Crystal record: Ag4Si2TeSe5 (Cm)

This crystal was modelled from Ag2SiTe3 (Imm2; itself a constructed crystal) by replacing 83.3% of the Te by Se in an ordered pattern.

We optimised the atoms and lattice with plane-wave r2SCAN in our DFT code, keeping the symmetry. We then ran the hybrid HSE06 (our DFT code) and the hybrid HSEsol (our DFT code) on the result. For comparison we relaxed it with PBEsol (our DFT code).

Computing times, on virtual CPUs of a shared Intel Xeon server
Method | k-points | One run
r2SCAN (our DFT code) | 5×5×4 | 4.7 min on 2 CPUs
r2SCAN (VASP) | 5×5×4 | not given
PBEsol (our DFT code) | 5×5×4 | 2.2 min on 2 CPUs
HSE06 (our DFT code) | 3×3×2 | 2.3 min on 2 CPUs
HSEsol (our DFT code) | 3×3×2 | 2.5 min on 2 CPUs
One run is the wall time to compute the 12-atom cell from scratch, at fixed geometry with those k-points, plus any analysis of its bands, orbitals and charges, which differs between methods.

Spin-orbit coupling is left out of the properties listed below, though the crystal holds Te. HSEsol is HSE06's screened hybrid on PBEsol in place of PBE. The density of states is a broadened average over interpolated bands, and can be 20% or more from the value at the Fermi level itself.

data_Ag4Si2TeSe5
_symmetry_space_group_name_H-M 'Cm'
_symmetry_Int_Tables_number 8
_cell_length_a 7.478
_cell_length_b 12.217
_cell_length_c 7.474
_cell_angle_alpha 90
_cell_angle_beta 115.42
_cell_angle_gamma 90
loop_
_atom_site_label
_atom_site_fract_x
_atom_site_fract_y
_atom_site_fract_z
Si1 0.9865 0 0.0288
Si2 0.4688 0 0.517
Ag1 0.4958 0.3303 0.4914
Ag2 0.0046 0.3497 0.0083
Se1 0.345 0 0.1591
Te1 0.856 0 0.6405
Se2 0.3892 0.3413 0.1084
Se3 0.3837 0.155 0.6178

Band gap (eV): r2SCAN gives 0.30, HSE06 gives 0.81, PBEsol gives 0.00, HSEsol gives 0.73
Formation energy (eV/atom): r2SCAN gives −0.265, PBEsol gives −0.172
Volume per atom (Å³): r2SCAN gives 25.70, PBEsol gives 24.89
Density of states within 0.4 eV of E_F (states/eV per atom): PBEsol gives 0.12

In r2SCAN the gap is indirect; the valence edge is mainly Se p and Ag d. r2SCAN+D3(BJ) in our DFT code has no result, as its electronic state failed the program's own checks.

Its r2SCAN energy of mixing from Ag2SiTe3 and Ag2SiSe3 in the Imm2 structure is −10 meV/atom.